Relaxed crystal structures

Zn(OH)2·H2O (Fdd2), relaxed in r2SCAN+rVV10:
{"group": "Fdd2", "cell": {"a": 7.436, "b": 7.874, "c": 9.586}, "sites": [["Zn", "8a", 0, 0, 0], ["O", "16b", 0.1992, 0.0584, 0.1277], ["O", "8a", 0, 0, 0.4879], ["H", "16b", 0.2116, 0.9502, 0.1791], ["H", "16b", 0.3933, 0.023, 0.0477]]}

Zn(OH)2·2H2O (C2), relaxed in r2SCAN+rVV10:
{"group": "C2", "cell": {"a": 5.222, "b": 4.183, "c": 8.475, "beta": 107.59}, "sites": [["Zn", "2a", 0, 0, 0], ["O", "4c", 0.3151, 0.2485, 0.1283], ["O", "4c", 0.2094, 0.5193, 0.3956], ["H", "4c", 0.2775, 0.3861, 0.2118], ["H", "4c", 0.0392, 0.5815, 0.3144], ["H", "4c", 0.2607, 0.7036, 0.4716]]}

Zn2(OH)4·5H2O (C2), relaxed in r2SCAN+rVV10:
{"group": "C2", "cell": {"a": 5.212, "b": 4.192, "c": 18.363, "beta": 99.46}, "sites": [["Zn", "4c", 0.884, 0, 0.2231], ["O", "4c", 0.1701, 0.2481, 0.2803], ["O", "4c", 0.5985, 0.248, 0.1658], ["O", "4c", 0.9726, 0.4671, 0.3989], ["O", "4c", 0.7664, 0.5185, 0.0465], ["O", "2b", 0, -0.0222, 0.5], ["H", "4c", 0.109, 0.3785, 0.3181], ["H", "4c", 0.6557, 0.3852, 0.1286], ["H", "4c", 0.8325, 0.56, 0.363], ["H", "4c", 0.9178, 0.581, 0.0827], ["H", "4c", 0.0175, 0.629, 0.437], ["H", "4c", 0.7325, 0.7025, 0.0127], ["H", "4c", 0.9613, 0.1249, 0.4583]]}

Zn2(OH)4·5H2O (C2), relaxed in r2SCAN+rVV10:
{"group": "C2", "cell": {"a": 5.134, "b": 4.317, "c": 18.388, "beta": 101.29}, "sites": [["Zn", "4c", 0.0614, 0, 0.1729], ["O", "4c", 0.354, 0.248, 0.23], ["O", "4c", 0.7676, 0.2483, 0.1161], ["O", "4c", 0.1906, 0.5001, 0.3492], ["O", "4c", 0.2257, 1.0037, 0.445], ["O", "2a", 0, 0.4171, 0], ["H", "4c", 0.2968, 0.3785, 0.2673], ["H", "4c", 0.8373, 0.363, 0.0782], ["H", "4c", 0.0382, 0.579, 0.3133], ["H", "4c", 0.2422, 0.6692, 0.3844], ["H", "4c", 0.196, 0.1742, 0.409], ["H", "4c", 0.2918, 0.1053, 0.4918], ["H", "4c", 0.1084, 0.5528, 0.0371]]}

Zn2(OH)4·5H2O (P1), relaxed in r2SCAN+rVV10:
{"group": "P1", "cell": {"a": 3.359, "b": 3.346, "c": 17.749, "alpha": 85.91, "beta": 95.76, "gamma": 84.05}, "sites": [["Zn", "1a", 0.97, 0.884, 0.1708], ["Zn", "1a", -0.1235, 0.1437, 0.8166], ["O", "1a", 1.0083, 0.3592, 0.2292], ["O", "1a", 0.3423, 0.1648, 0.7587], ["O", "1a", 0.4337, 0.9051, 0.113], ["O", "1a", -0.0856, 0.6212, 0.8749], ["O", "1a", 0.566, 0.3569, 0.3518], ["O", "1a", 0.2203, 0.7298, 0.6357], ["O", "1a", 1.1066, 0.7951, 0.444], ["O", "1a", -0.3331, 0.2585, 0.5433], ["O", "1a", 0.4881, 0.4496, -0.0063], ["H", "1a", 0.8183, 0.3861, 0.2671], ["H", "1a", 0.277, 0.3933, 0.7206], ["H", "1a", 0.4031, 0.1336, 0.0745], ["H", "1a", 0.7249, 0.6131, 0.9133], ["H", "1a", 0.3541, 0.3, 0.3131], ["H", "1a", 0.318, 0.9037, 0.674], ["H", "1a", 0.4217, 0.5359, 0.3843], ["H", "1a", 0.0079, 0.907, 0.6032], ["H", "1a", 0.9128, 0.9874, 0.411], ["H", "1a", 0.5232, 0.4343, 0.5761], ["H", "1a", 0.4649, 0.6513, 0.0312], ["H", "1a", 0.2504, 0.5105, 0.9558], ["H", "1a", 0.2729, 0.9614, 0.4739], ["H", "1a", -0.1891, 0.4383, 0.513]]}

Zn2(OH)4·5H2O (P1), relaxed in r2SCAN+rVV10:
{"group": "P1", "cell": {"a": 3.359, "b": 3.346, "c": 18.568, "alpha": 99.83, "beta": 96.98, "gamma": 77.65}, "sites": [["Zn", "1a", 0.868, 0.868, 0.2264], ["Zn", "1a", 0.1471, -0.0228, 0.7845], ["O", "1a", 0.8991, 0.4169, 0.2836], ["O", "1a", 0.6186, -0.0729, 0.7283], ["O", "1a", 0.3395, 0.8179, 0.1703], ["O", "1a", 0.1793, 0.5258, 0.8418], ["O", "1a", 0.4412, 0.5619, 0.4018], ["O", "1a", 0.4732, 0.349, 0.6116], ["O", "1a", 0.2476, 0.2217, 0.0517], ["O", "1a", 0.7248, 0.6626, 0.9596], ["O", "1a", -0.0392, 0.1173, 0.4945], ["H", "1a", 0.6999, 0.5092, 0.3201], ["H", "1a", 0.5528, 0.1132, 0.6913], ["H", "1a", 0.2636, 0.0003, 0.1329], ["H", "1a", 0.9802, 0.6159, 0.8783], ["H", "1a", 0.2398, 0.4544, 0.3648], ["H", "1a", 0.5605, 0.5791, 0.6456], ["H", "1a", 0.3342, 0.4461, 0.0872], ["H", "1a", 0.5166, 0.5648, 0.923], ["H", "1a", 0.2774, 0.7822, 0.4348], ["H", "1a", 0.6913, 0.2337, 0.5792], ["H", "1a", 0.0335, 0.3616, 0.0179], ["H", "1a", 0.5712, 0.8897, 0.9928], ["H", "1a", 0.7728, 0.2818, 0.4604], ["H", "1a", 0.1246, 0.3015, 0.5247]]}
